Relaxed structures from a DFT study of Si on Pd's site paired with one Pd vacancy in Pd2Si (P-62m)

They can include metastable forms and reference structures, such as a clean host or a free molecule. Learned potentials proposed many of the starting structures, and made any amorphous part.

A periodic cell (Pd70Si37), relaxed in r2SCAN:
107
Lattice="0 -11.2088 0 9.7071 5.6044 0 0 0 14.0048" pbc="T T T"
Si 0.022 -7.423 0.032
Pd 4.167 -7.059 0.011
Pd 1.529 -5.582 0.01
Si 6.476 -3.706 0.016
Si 3.243 -1.899 0.016
Pd 7.911 -5.681 0.058
Pd 4.076 -4.137 0.081
Si 0.014 -11.174 1.728
Pd 1.986 -7.815 1.735
Si 3.203 -5.621 1.747
Pd 8.348 -3.442 1.716
Pd 5.336 -2.271 1.726
Si 6.475 0.014 1.723
Pd 2.553 0.141 1.713
Pd 8.983 0.137 1.742
Pd 4.949 2.052 1.701
Pd 8.675 3.264 1.719
Pd 1.899 -3.387 1.752
Si 6.365 -7.24 1.873
Pd 7.802 -5.751 3.344
Pd 4.282 -7.062 3.425
Pd 4.074 -4.131 3.394
Si 6.474 -3.683 3.44
Pd 0.792 -9.691 3.489
Si 3.199 -9.352 3.482
Pd 1.518 -5.613 3.493
Si 0.006 -3.724 3.493
Si 3.242 -1.894 3.455
Si 9.706 -1.843 3.533
Pd 0.918 -1.399 3.48
Pd 7.371 -1.426 3.489
Pd 4.76 -0.09 3.469
Pd 7.212 1.641 3.49
Si 6.46 -7.473 4.574
Pd 2.061 -7.815 5.194
Si 3.253 -5.567 5.209
Si 9.7 -5.594 5.221
Pd 5.768 -5.314 5.231
Pd 8.316 -3.496 5.185
Pd 1.945 -3.377 5.228
Pd 5.239 -2.263 5.226
Si 6.442 -0.004 5.227
Pd 8.992 0.111 5.227
Pd 2.557 0.104 5.251
Pd 4.942 2.05 5.254
Pd 8.681 3.306 5.255
Si 9.705 -1.841 6.921
Pd 0.792 -9.675 6.957
Si 3.194 -9.344 7.039
Pd 4.149 -7.066 6.973
Pd 7.97 -5.652 6.995
Pd 1.533 -5.627 6.958
Pd 4.043 -4.097 7.024
Si 0.022 -3.736 7.043
Si 6.476 -3.703 7.043
Si 3.226 -1.866 7.008
Pd 7.36 -1.459 6.958
Pd 0.901 -1.413 7.026
Pd 4.761 -0.067 7.03
Pd 7.276 1.529 6.99
Si 6.469 -7.471 7.373
Si 3.219 -5.621 8.736
Pd 1.893 -3.419 8.73
Pd 9.018 0.017 8.735
Pd 1.974 -7.82 8.752
Pd 5.763 -5.523 8.764
Si 9.7 -5.538 8.759
Pd 8.405 -3.389 8.768
Pd 5.287 -2.244 8.751
Si 6.488 -0.017 8.752
Pd 2.527 0.146 8.763
Pd 5.101 2.15 8.766
Pd 8.524 3.375 8.758
Si 6.467 -7.457 10.41
Si 3.175 -9.337 10.513
Si 0.026 -7.426 10.477
Pd 4.11 -7.067 10.53
Pd 1.545 -5.593 10.493
Pd 7.981 -5.594 10.53
Pd 4.043 -4.097 10.467
Si 0.019 -3.735 10.475
Si 6.465 -3.707 10.46
Si 3.222 -1.866 10.471
Pd 7.38 -1.483 10.535
Pd 0.886 -1.435 10.481
Pd 4.761 -0.068 10.492
Pd 7.304 1.505 10.501
Pd 0.759 -9.68 10.572
Si 6.479 -0.039 12.245
Pd 9.036 0.005 12.244
Pd 2.542 0.092 12.228
Pd 5.046 2.1 12.223
Pd 8.57 3.359 12.221
Pd 1.914 -7.755 12.27
Si 3.236 -5.558 12.269
Si 9.67 -5.59 12.265
Pd 5.777 -5.38 12.264
Pd 1.958 -3.381 12.251
Pd 5.329 -2.327 12.255
Si 6.442 -7.457 13.317
Pd 0.753 -9.689 13.942
Si 3.172 -9.35 13.918
Si 0.009 -3.724 13.938
Pd 7.392 -1.468 13.965
Pd 0.914 -1.423 13.977
Pd 4.76 -0.098 13.962
Pd 7.259 1.559 13.966

A periodic cell (Pd70Si37), relaxed in r2SCAN:
107
Lattice="0 -11.2088 0 9.7071 5.6044 0 0 0 14.0048" pbc="T T T"
Pd 0.803 -9.678 0.004
Si -0.001 -7.436 0.003
Pd 1.527 -5.608 0.001
Si 6.471 -3.674 0.043
Si 3.244 -1.886 0.01
Pd 7.366 -1.422 0.013
Pd 4.761 -0.083 0.011
Pd 4.226 -7.037 0.076
Pd 4.083 -4.12 0.097
Pd 7.827 -5.71 0.165
Pd 8.665 3.245 1.724
Si 0.02 -11.164 1.751
Pd 1.999 -7.796 1.775
Si 6.354 -7.187 1.806
Si 3.186 -5.589 1.772
Pd 1.889 -3.397 1.751
Pd 8.361 -3.422 1.775
Pd 5.324 -2.261 1.79
Si 6.478 0.014 1.777
Pd 2.563 0.134 1.762
Pd 8.991 0.141 1.767
Pd 4.979 2.066 1.751
Pd 7.805 -5.756 3.331
Pd 4.274 -7.033 3.439
Pd 4.081 -4.093 3.443
Si 3.218 -1.87 3.427
Pd 0.808 -9.69 3.534
Si 3.208 -9.351 3.523
Pd 1.521 -5.592 3.528
Si 0.004 -3.724 3.515
Si 6.481 -3.69 3.455
Pd 0.885 -1.406 3.474
Pd 4.77 -0.1 3.527
Pd 7.225 1.624 3.521
Si 9.699 -1.839 3.569
Pd 7.346 -1.433 3.556
Si 6.464 -7.471 4.493
Pd 2.06 -7.795 5.207
Si 3.272 -5.527 5.223
Pd 5.785 -5.308 5.238
Pd 8.269 -3.524 5.191
Pd 2.004 -3.309 5.239
Si 6.431 -0.001 5.246
Pd 9 0.111 5.247
Si 9.696 5.597 5.23
Pd 2.565 -0.014 5.265
Pd 4.956 2.071 5.267
Pd 8.667 3.308 5.269
Pd 0.804 -9.675 6.93
Si 9.7 -1.834 6.909
Pd 7.334 -1.466 6.912
Si 3.196 -9.34 7.023
Pd 4.141 -7.047 6.981
Pd 7.984 -5.662 7.011
Pd 1.539 -5.602 6.952
Pd 4.072 -4.055 6.997
Si 6.495 -3.711 7.045
Pd 4.773 -0.066 7.011
Pd 7.284 1.531 7.002
Si 0.019 -3.737 7.062
Si 3.212 -1.843 7.057
Pd 0.877 -1.426 7.056
Si 6.463 -7.463 7.308
Pd 1.962 -7.799 8.738
Si 3.212 -5.598 8.737
Pd 5.76 -5.505 8.749
Pd 8.415 -3.375 8.729
Pd 5.289 -2.242 8.717
Si 6.494 -0.028 8.733
Pd 9.026 -0.001 8.736
Pd 2.532 0.149 8.746
Si 0.006 -11.134 8.754
Pd 1.905 -3.427 8.751
Pd 5.116 2.163 8.759
Pd 8.514 3.373 8.778
Si 6.468 -7.461 10.338
Pd 0.795 -9.667 10.543
Si 3.196 -9.325 10.472
Si 0.003 -7.434 10.539
Pd 4.127 -7.05 10.51
Pd 1.541 -5.613 10.53
Pd 7.981 -5.623 10.498
Pd 4.055 -4.088 10.475
Si 0.023 -3.737 10.478
Si 6.478 -3.697 10.469
Si 3.231 -1.859 10.498
Pd 7.357 -1.458 10.524
Pd 0.9 -1.422 10.486
Pd 4.762 -0.058 10.469
Pd 7.295 1.509 10.508
Pd 2.557 0.12 12.244
Pd 4.994 2.087 12.235
Pd 8.61 3.358 12.239
Pd 2.041 -7.803 12.293
Si 3.258 -5.564 12.285
Si 9.691 -5.576 12.281
Pd 5.769 -5.378 12.268
Pd 8.32 -3.473 12.314
Pd 1.955 -3.382 12.268
Pd 5.25 -2.259 12.269
Si 6.445 -0.013 12.258
Pd 9.01 0.063 12.259
Si 6.45 -7.479 13.203
Si 3.207 -9.334 13.993
Si 0.01 -3.729 13.956
Pd 0.915 -1.404 13.999
Pd 7.24 1.575 13.981

A periodic cell (Pd70Si37), relaxed in r2SCAN:
107
Lattice="0 -11.2088 0 9.7071 5.6044 0 0 0 14.0048" pbc="T T T"
Si 3.218 -9.323 0.044
Si 3.286 -1.919 0.049
Pd 4.25 -4.3 0.128
Pd 4.75 -0.014 0.056
Pd 7.826 -5.638 0.196
Pd 2.051 -7.816 1.647
Pd 5.163 2.389 1.571
Si 5.705 -6.167 1.651
Si 3.11 -5.636 1.703
Pd 1.986 -3.378 1.702
Pd 8.424 -3.307 1.744
Pd 5.308 -2.228 1.733
Si 0.022 -0.025 1.731
Pd 2.517 0.06 1.727
Si 6.523 0.075 1.722
Pd 9.044 0.104 1.729
Pd 8.688 3.215 1.711
Pd 7.758 -5.645 3.226
Pd 4.134 -7.037 3.436
Pd 4.122 -4.148 3.399
Si 3.267 -1.86 3.426
Pd 4.759 0.048 3.385
Pd 0.796 -9.686 3.464
Si 3.192 -9.316 3.466
Pd 1.528 -5.596 3.502
Si 0.014 -3.715 3.523
Si 6.469 -3.616 3.518
Si 9.689 -1.826 3.534
Pd 0.893 -1.435 3.504
Pd 7.342 -1.388 3.512
Pd 7.284 1.539 3.504
Si 6.445 3.689 3.909
Pd 1.988 -7.791 5.222
Si 3.25 -5.559 5.242
Si 9.673 -5.57 5.196
Pd 8.317 -3.483 5.179
Pd 2.013 -3.36 5.214
Pd 5.143 -2.17 5.198
Si 6.407 0.029 5.238
Pd 2.563 0.107 5.207
Pd 9.022 0.06 5.245
Pd 5.042 2.156 5.24
Pd 8.503 3.438 5.211
Pd 5.774 -5.516 5.262
Pd 0.815 -9.692 6.958
Si 3.196 -9.329 7.035
Pd 4.088 -7.066 7.002
Pd 1.524 -5.57 6.977
Pd 8.001 -5.617 7.024
Pd 4.085 -4.089 7.016
Si 0.009 -3.704 6.992
Si 6.483 -3.713 7.041
Si 3.232 -1.853 7.009
Si 9.704 -1.83 6.967
Pd 7.333 -1.453 6.95
Pd 0.883 -1.439 6.96
Pd 4.742 -0.005 7.023
Pd 7.308 1.532 6.961
Si 6.463 -7.444 7.088
Pd 1.909 -7.767 8.741
Pd 5.768 -5.576 8.731
Pd 8.436 -3.355 8.731
Pd 5.245 -2.202 8.744
Si 6.492 0.026 8.745
Pd 5.182 2.198 8.735
Si 3.197 -5.575 8.753
Pd 1.937 -3.38 8.774
Si 0.036 0.017 8.752
Pd 2.514 0.051 8.765
Pd 9.016 0.051 8.764
Pd 8.535 3.358 8.755
Si 6.461 -7.437 10.384
Pd 8.001 -5.596 10.443
Si 6.493 -3.712 10.433
Pd 0.81 -9.663 10.536
Si 3.201 -9.325 10.453
Pd 4.088 -7.083 10.46
Pd 4.129 -4.128 10.495
Si 3.243 -1.874 10.507
Si 9.697 -1.814 10.493
Pd 7.321 -1.453 10.525
Pd 4.747 -0.008 10.481
Pd 7.285 1.539 10.542
Pd 1.549 -5.589 10.57
Si 0.007 -3.714 10.553
Pd 0.879 -1.457 10.57
Pd 5.777 -5.727 12.233
Si 6.396 0.017 12.243
Pd 9.02 0.045 12.219
Si 3.331 -5.65 12.296
Si 9.652 -5.562 12.274
Pd 8.326 -3.458 12.277
Pd 2.144 -3.351 12.306
Pd 5.173 -2.227 12.312
Pd 2.564 0.153 12.257
Pd 4.988 2.197 12.329
Pd 8.421 3.484 12.281
Pd 2.171 -7.851 12.371
Si 6.351 3.654 13.722
Pd 1.544 -5.595 13.928
Si 0.018 -3.699 13.882
Pd 0.905 -1.436 13.937
Pd 7.307 1.511 13.936
Pd 0.778 -9.703 14.001
Si 0.02 -7.433 13.953
Si 6.528 -3.624 13.982
Pd 7.368 -1.394 13.968

A periodic cell (Pd70Si37), relaxed in r2SCAN:
107
Lattice="0 -11.2088 0 9.7071 5.6044 0 0 0 14.0048" pbc="T T T"
Pd 0.8 -9.671 0.016
Si 3.209 -9.326 0.004
Si 6.484 -3.647 0.024
Si 3.249 -1.876 0.029
Si 9.599 -1.856 0.032
Pd 4.777 -0.09 0.005
Pd 4.263 -7.029 0.086
Pd 4.059 -4.112 0.097
Pd 7.809 -5.715 0.167
Pd 8.94 -0.07 1.625
Si 0.015 -11.178 1.739
Si 6.356 -7.158 1.744
Pd 8.322 -3.338 1.653
Pd 5.438 -2.267 1.672
Si 6.506 -0.028 1.682
Pd 2.556 0.124 1.745
Pd 5.013 2.069 1.739
Pd 8.67 3.253 1.739
Pd 2.025 -7.806 1.754
Si 3.164 -5.585 1.752
Pd 1.855 -3.399 1.751
Pd 7.812 -5.693 3.314
Pd 4.254 -7.031 3.416
Pd 4.067 -4.095 3.396
Pd 0.772 -9.676 3.476
Si 3.203 -9.339 3.481
Pd 1.49 -5.604 3.496
Si 0.004 -3.715 3.529
Si 6.461 -3.655 3.469
Si 3.227 -1.867 3.509
Si 9.686 -1.834 3.549
Pd 0.902 -1.396 3.506
Pd 7.356 -1.409 3.511
Pd 4.768 -0.088 3.464
Pd 7.263 1.575 3.488
Si 6.464 3.727 4.362
Pd 2.06 -7.813 5.19
Si 3.25 -5.564 5.208
Si 9.689 -5.569 5.226
Pd 5.761 -5.36 5.227
Pd 8.315 -3.474 5.202
Pd 1.935 -3.384 5.241
Pd 5.224 -2.241 5.246
Si 6.434 0.008 5.244
Pd 2.553 0.126 5.247
Pd 4.978 2.083 5.244
Pd 8.998 0.084 5.259
Pd 8.626 3.35 5.263
Pd 0.798 -9.665 6.968
Si 3.196 -9.32 7.038
Pd 4.132 -7.055 6.994
Pd 1.535 -5.628 6.971
Pd 7.974 -5.635 7.003
Pd 4.038 -4.097 7.032
Si 0.021 -3.732 7.036
Si 6.463 -3.7 7.043
Si 3.23 -1.855 7.021
Si 9.696 -1.832 6.967
Pd 0.897 -1.417 7.027
Pd 7.344 -1.445 6.982
Pd 4.752 -0.03 7.037
Pd 7.286 1.533 6.996
Si 6.465 -7.455 7.232
Pd 8.395 -3.388 8.747
Pd 5.249 -2.221 8.749
Pd 1.98 -7.804 8.775
Si 3.2 -5.606 8.773
Pd 5.763 -5.516 8.769
Si 9.7 -5.539 8.761
Pd 1.871 -3.435 8.763
Si 6.484 0.017 8.769
Pd 9.02 0.032 8.758
Pd 2.527 0.156 8.771
Pd 5.142 2.171 8.789
Pd 8.508 3.382 8.775
Si 6.487 3.74 10.326
Si 3.194 -9.328 10.5
Pd 4.141 -7.046 10.53
Pd 7.978 -5.603 10.536
Pd 4.037 -4.072 10.495
Si 0.026 -3.719 10.484
Si 6.463 -3.69 10.459
Si 3.213 -1.844 10.464
Si 9.681 -1.83 10.538
Pd 7.336 -1.456 10.516
Pd 0.891 -1.403 10.493
Pd 4.766 -0.063 10.515
Pd 0.772 -9.656 10.562
Pd 1.506 -5.618 10.574
Pd 7.322 1.496 10.58
Pd 2.086 -7.828 12.306
Si 3.252 -5.562 12.293
Si 9.69 -5.554 12.299
Pd 5.765 -5.344 12.277
Pd 1.923 -3.382 12.268
Pd 5.366 -2.286 12.348
Si 6.473 -0.087 12.333
Pd 2.55 0.128 12.259
Pd 4.989 2.077 12.255
Pd 8.638 3.353 12.253
Pd 8.303 -3.381 12.419
Pd 8.928 -0.179 12.402
Si 6.459 -7.477 13.11
Pd 1.517 -5.628 13.989
Si 0.005 -3.752 13.964
Pd 0.917 -1.407 14
Pd 7.265 1.561 13.973

A periodic cell (Pd88Si46), relaxed in r2SCAN:
134
Lattice="0 -11.2088 0 9.7071 5.6044 0 0 0 17.506" pbc="T T T"
Si 3.22 -1.82 0.014
Pd 4.782 0.1 0.026
Si 6.49 3.672 0.044
Si 3.175 -9.303 0.052
Pd 4.087 -7.08 0.117
Pd 7.837 -5.448 0.118
Pd 4.344 -4.157 0.077
Pd 1.853 -7.87 1.623
Si 6.415 -3.966 1.618
Pd 2.496 0.147 1.632
Si 0.044 -11.142 1.663
Si 3.194 -5.587 1.732
Pd 2.038 -3.378 1.726
Pd 8.764 -3.264 1.655
Pd 8.996 -0.176 1.727
Si 6.496 -0.026 1.746
Pd 8.383 3.448 1.722
Pd 4.97 -2.06 1.775
Pd 5.374 2.285 1.751
Pd 7.828 -5.458 3.284
Pd 4.049 -7.089 3.378
Pd 0.829 -1.465 3.43
Si 6.479 3.699 3.435
Pd 0.889 -9.768 3.508
Si 3.222 -9.316 3.498
Si 0.007 -7.487 3.539
Pd 1.516 -5.606 3.472
Pd 4.206 -4.162 3.456
Si 0.027 -3.727 3.48
Si 3.199 -1.852 3.52
Pd 7.255 -1.592 3.507
Pd 4.743 0.093 3.473
Pd 7.401 1.428 3.486
Si 6.438 -3.735 4.296
Pd 1.95 -7.813 5.247
Pd 5.775 -5.85 5.202
Si 3.245 -5.651 5.207
Pd 2.001 -3.393 5.196
Pd 4.994 -2.069 5.247
Pd 9.017 -0.072 5.242
Si 6.452 0.027 5.223
Pd 5.264 2.284 5.209
Pd 8.346 3.499 5.154
Si 9.69 5.589 5.21
Pd 8.592 -3.359 5.268
Pd 2.546 -0.081 5.252
Pd 0.884 -9.763 7.02
Si 3.227 -9.334 7.044
Si 0.016 -7.462 7.037
Pd 4.064 -7.103 7.031
Pd 1.544 -5.577 6.973
Pd 7.975 -5.58 6.997
Pd 4.138 -4.147 6.954
Si 0.006 -3.75 6.962
Si 3.208 -1.864 7.026
Pd 0.802 -1.512 6.964
Pd 7.285 -1.511 6.976
Pd 4.764 0.067 7.012
Pd 7.36 1.475 6.956
Si 6.474 3.716 7.04
Si 6.473 -3.743 7.208
Pd 2.006 -3.374 8.73
Pd 5.135 -2.171 8.746
Pd 2.542 -0.09 8.743
Si 6.487 0.009 8.743
Pd 9.017 -0.027 8.723
Si 9.701 5.571 8.748
Pd 1.9 -7.769 8.751
Si 3.233 -5.579 8.752
Pd 5.767 -5.643 8.78
Pd 8.48 -3.383 8.754
Pd 5.28 2.236 8.765
Pd 8.409 3.394 8.754
Si 6.471 -3.741 10.442
Pd 0.881 -9.759 10.481
Si 0.005 -7.458 10.472
Pd 4.046 -7.11 10.494
Pd 1.518 -5.563 10.495
Pd 7.995 -5.598 10.52
Pd 4.102 -4.126 10.546
Si 0.001 -3.737 10.521
Si 3.22 -1.863 10.498
Pd 0.832 -1.506 10.511
Pd 7.305 -1.496 10.509
Pd 4.767 0.037 10.502
Pd 7.371 1.447 10.528
Si 3.231 1.86 10.469
Si 6.479 3.703 10.491
Pd 1.868 -7.774 12.242
Pd 5.766 -5.771 12.246
Pd 8.544 -3.358 12.236
Si 3.187 -5.628 12.273
Pd 1.942 -3.411 12.315
Pd 5.099 -2.123 12.262
Pd 2.539 -0.063 12.256
Pd 9.028 -0.056 12.309
Si 0.014 -0.031 12.277
Si 6.489 0.007 12.289
Pd 5.282 2.25 12.258
Pd 8.449 3.401 12.306
Si 6.467 -3.767 13.484
Si 3.214 -1.875 13.942
Pd 0.879 -9.762 13.995
Si 3.202 -9.347 13.971
Si 0.014 -7.48 13.982
Pd 4.009 -7.134 14.002
Pd 7.98 -5.53 14.04
Pd 4.172 -4.171 14.006
Pd 4.743 0.074 14.009
Pd 7.372 1.459 14.05
Si 6.481 3.7 13.966
Pd 1.535 -5.607 14.101
Si 0.027 -3.729 14.113
Pd 7.267 -1.577 14.053
Pd 0.857 -1.471 14.109
Pd 4.915 -2.054 15.745
Pd 5.779 -5.925 15.773
Si 3.284 -5.648 15.807
Pd 2.125 -3.365 15.807
Pd 8.986 -0.125 15.77
Si 6.438 0.007 15.771
Pd 5.264 2.281 15.785
Pd 8.372 3.489 15.812
Si 0.025 -11.15 15.86
Pd 1.929 -7.907 15.911
Pd 8.781 -3.315 15.866
Pd 2.497 0.214 15.906
Si 6.491 -3.744 16.325
Si 0.03 -7.441 17.488
Pd 1.528 -5.558 17.48
Si 0.017 -3.723 17.45
Pd 7.196 -1.654 17.482
Pd 0.844 -1.466 17.504
Pd 7.396 1.418 17.499

A periodic cell (Pd88Si46), relaxed in r2SCAN:
134
Lattice="0 -11.2088 0 9.7071 5.6044 0 0 0 17.506" pbc="T T T"
Si 0.018 -7.468 0.041
Pd 4.242 -4.152 0.031
Pd 4.766 0.097 0.004
Pd 0.844 -9.764 0.117
Si 3.211 -9.313 0.074
Pd 4.074 -7.08 0.13
Pd 7.266 -1.716 0.144
Si 6.484 3.688 0.064
Pd 7.819 -5.435 0.237
Si 6.52 -3.833 1.736
Pd 2.02 -3.36 1.749
Pd 9.023 -0.158 1.749
Si 0.024 -0.093 1.749
Si 6.479 -0.014 1.75
Pd 8.406 3.398 1.748
Pd 1.825 -7.727 1.751
Si 3.199 -5.542 1.75
Pd 4.915 -2.062 1.754
Pd 2.565 -0.121 1.752
Pd 5.356 2.268 1.751
Pd 7.821 -5.438 3.258
Pd 0.841 -9.762 3.384
Si 3.209 -9.313 3.429
Pd 4.074 -7.08 3.372
Pd 7.267 -1.702 3.362
Si 6.483 3.69 3.438
Si 0.018 -7.467 3.464
Pd 1.535 -5.559 3.526
Pd 4.228 -4.152 3.475
Pd 0.819 -1.506 3.538
Pd 4.765 0.098 3.5
Pd 7.392 1.414 3.502
Si 0.011 -3.743 3.59
Si 3.209 -1.853 3.551
Si 6.452 -3.758 4.406
Pd 1.965 -7.854 5.196
Pd 5.788 -5.887 5.207
Si 3.271 -5.666 5.213
Si 9.676 -5.559 5.194
Pd 2.042 -3.39 5.249
Pd 8.641 -3.305 5.209
Pd 8.985 -0.163 5.213
Pd 2.542 0.012 5.234
Si 6.467 -0.007 5.22
Pd 5.271 2.29 5.225
Pd 8.307 3.521 5.176
Pd 5.01 -2.063 5.253
Pd 1.531 -5.606 6.944
Pd 0.804 -1.488 6.931
Pd 7.377 1.46 6.949
Pd 0.873 -9.75 7.021
Si 3.22 -9.338 7.02
Si 0.01 -7.472 7.047
Pd 4.05 -7.112 7.027
Pd 7.974 -5.539 6.993
Pd 4.154 -4.153 6.967
Si 0.017 -3.747 6.965
Si 3.205 -1.852 7.02
Pd 7.282 -1.532 6.994
Pd 4.766 0.072 7
Si 6.481 3.712 7.048
Si 6.469 -3.737 7.321
Si 3.215 -5.595 8.741
Pd 1.972 -3.39 8.696
Pd 5.107 -2.146 8.742
Pd 2.54 -0.084 8.738
Si 0.004 -0.029 8.743
Si 6.481 0.015 8.737
Pd 9.024 -0.037 8.726
Pd 8.417 3.402 8.727
Pd 1.901 -7.776 8.765
Pd 5.766 -5.676 8.772
Pd 8.502 -3.373 8.784
Pd 5.279 2.242 8.754
Pd 0.889 -9.763 10.502
Si 3.235 -9.339 10.502
Si 0.008 -7.459 10.501
Pd 4.057 -7.1 10.502
Pd 1.525 -5.56 10.502
Pd 7.994 -5.603 10.504
Pd 4.091 -4.117 10.504
Si 0.002 -3.739 10.503
Si 6.463 -3.742 10.496
Si 3.217 -1.858 10.501
Pd 0.831 -1.511 10.503
Pd 7.295 -1.492 10.503
Pd 4.761 0.041 10.502
Pd 7.368 1.453 10.503
Si 6.477 3.708 10.501
Pd 1.898 -7.775 12.24
Pd 5.766 -5.684 12.234
Pd 8.507 -3.37 12.222
Si 3.213 -5.596 12.266
Pd 1.971 -3.391 12.311
Pd 5.103 -2.143 12.263
Pd 2.541 -0.085 12.267
Si 0.005 -0.03 12.263
Si 6.482 0.015 12.27
Pd 9.024 -0.038 12.28
Pd 5.28 2.243 12.252
Pd 8.417 3.402 12.28
Si 6.469 -3.738 13.659
Pd 0.876 -9.752 13.984
Si 3.221 -9.339 13.985
Si 0.011 -7.472 13.959
Pd 4.048 -7.113 13.978
Pd 7.973 -5.537 14.014
Pd 4.158 -4.154 14.038
Si 0.018 -3.747 14.044
Si 3.206 -1.852 13.983
Pd 7.28 -1.535 14.012
Pd 4.767 0.073 14.004
Si 6.481 3.71 13.957
Pd 1.531 -5.605 14.065
Pd 0.806 -1.49 14.076
Pd 7.378 1.459 14.059
Pd 1.966 -7.855 15.811
Pd 5.789 -5.897 15.798
Si 3.273 -5.665 15.794
Si 9.68 -5.559 15.811
Pd 2.051 -3.389 15.76
Pd 8.652 -3.3 15.797
Pd 5.003 -2.06 15.754
Pd 8.983 -0.169 15.797
Pd 2.545 0.01 15.772
Si 6.466 -0.009 15.787
Pd 5.268 2.288 15.781
Pd 8.309 3.521 15.829
Si 6.455 -3.76 16.561
Si 0.011 -3.744 17.412
Pd 1.536 -5.559 17.48
Si 3.211 -1.855 17.463
Pd 0.821 -1.506 17.468
Pd 7.391 1.413 17.503

A periodic cell (Pd88Si46), relaxed in r2SCAN:
134
Lattice="0 -11.2088 0 9.7071 5.6044 0 0 0 17.506" pbc="T T T"
Pd 0.761 -9.621 0.026
Pd 4.175 -7.034 -0.001
Si 9.703 1.885 0.036
Pd 1.363 -5.769 0.137
Pd 8.01 -5.616 0.127
Si 6.425 -3.749 0.062
Pd 7.304 1.451 0.115
Si 6.509 3.727 0.071
Pd 7.56 -1.55 0.239
Pd 2.229 -7.983 1.747
Si 3.221 -5.605 1.749
Pd 5.758 -5.436 1.749
Pd 1.824 -3.473 1.75
Pd 5.21 -2.229 1.75
Si 0.072 -0.001 1.749
Si 6.379 -0.026 1.749
Pd 2.552 0.067 1.749
Pd 5.085 2.161 1.748
Pd 8.575 3.321 1.748
Si 9.598 -1.878 1.757
Pd 7.562 -1.55 3.261
Pd 1.356 -5.774 3.357
Pd 8.01 -5.616 3.369
Si 6.425 -3.749 3.435
Pd 7.303 1.452 3.382
Si 6.509 3.728 3.425
Pd 0.756 -9.614 3.469
Pd 4.174 -7.034 3.496
Pd 4 -4.102 3.502
Pd 0.889 -1.45 3.525
Pd 4.757 -0.042 3.538
Si 3.26 1.853 3.544
Si 9.703 1.886 3.458
Si 3.224 -1.863 3.59
Si 9.696 -1.895 4.436
Si 3.231 -5.614 5.218
Si 9.636 -5.603 5.211
Pd 5.82 -5.502 5.223
Pd 1.835 -3.514 5.209
Pd 8.18 -3.539 5.207
Pd 5.368 -2.253 5.175
Si 6.526 -0.002 5.194
Pd 2.512 0.079 5.245
Pd 8.995 0.235 5.208
Pd 5.21 2.209 5.233
Pd 8.392 3.38 5.194
Pd 2.185 -7.906 5.251
Pd 4.046 -4.091 6.946
Pd 0.851 -1.478 6.939
Pd 4.779 -0.048 6.928
Pd 0.796 -9.686 6.967
Pd 4.152 -7.045 7
Pd 1.503 -5.671 6.993
Pd 7.995 -5.655 7.026
Si 6.444 -3.741 7.048
Si 3.218 -1.859 6.96
Pd 7.397 -1.469 6.991
Pd 7.296 1.486 7.021
Si 3.265 1.849 7.021
Si 9.702 1.877 7.047
Si 6.481 3.724 7.019
Si 0.001 -7.476 7.341
Pd 2.065 -7.862 8.741
Si 3.244 -5.589 8.735
Pd 1.928 -3.413 8.724
Pd 5.208 -2.218 8.725
Si 0.019 -0.016 8.739
Pd 2.55 0.009 8.694
Si 6.443 -0.012 8.742
Pd 5.128 2.157 8.737
Pd 5.774 -5.515 8.753
Pd 8.375 -3.453 8.771
Pd 9.006 0.076 8.784
Pd 8.495 3.361 8.764
Pd 0.862 -9.725 10.501
Si 0 -7.484 10.506
Pd 4.127 -7.066 10.502
Pd 1.532 -5.638 10.501
Pd 8.001 -5.642 10.502
Pd 4.046 -4.102 10.502
Si 0.008 -3.724 10.503
Si 6.444 -3.747 10.503
Si 3.232 -1.869 10.502
Pd 0.894 -1.46 10.502
Pd 7.329 -1.484 10.502
Pd 4.747 -0.037 10.502
Pd 7.279 1.492 10.502
Si 3.254 1.856 10.503
Si 6.474 3.735 10.503
Pd 8.38 -3.45 12.232
Pd 9.007 0.072 12.22
Pd 8.494 3.362 12.24
Pd 2.061 -7.86 12.263
Si 3.244 -5.589 12.268
Pd 5.774 -5.516 12.251
Pd 1.928 -3.413 12.279
Pd 5.208 -2.218 12.278
Si 0.019 -0.015 12.265
Pd 2.55 0.009 12.31
Si 6.444 -0.012 12.262
Pd 5.129 2.157 12.267
Si 0.001 -7.476 13.68
Pd 0.798 -9.688 14.037
Pd 4.151 -7.046 14.005
Pd 1.504 -5.669 14.01
Pd 7.995 -5.654 13.977
Si 6.445 -3.741 13.956
Si 3.218 -1.859 14.042
Pd 7.395 -1.469 14.012
Pd 7.298 1.485 13.983
Si 3.265 1.849 13.984
Si 9.703 1.876 13.957
Si 6.482 3.723 13.985
Pd 4.047 -4.091 14.056
Pd 0.851 -1.478 14.063
Pd 4.78 -0.048 14.075
Pd 2.181 -7.903 15.752
Si 3.232 -5.613 15.785
Si 9.636 -5.604 15.792
Pd 5.82 -5.501 15.78
Pd 1.837 -3.511 15.793
Pd 8.185 -3.536 15.797
Pd 5.367 -2.254 15.829
Si 6.526 -0.004 15.81
Pd 2.514 0.075 15.757
Pd 8.996 0.227 15.796
Pd 5.212 2.208 15.771
Pd 8.392 3.38 15.809
Si 9.698 -1.896 16.593
Si 3.225 -1.863 17.415
Pd 4 -4.102 17.503
Pd 0.889 -1.451 17.479
Pd 4.758 -0.043 17.467
Si 3.262 1.852 17.456
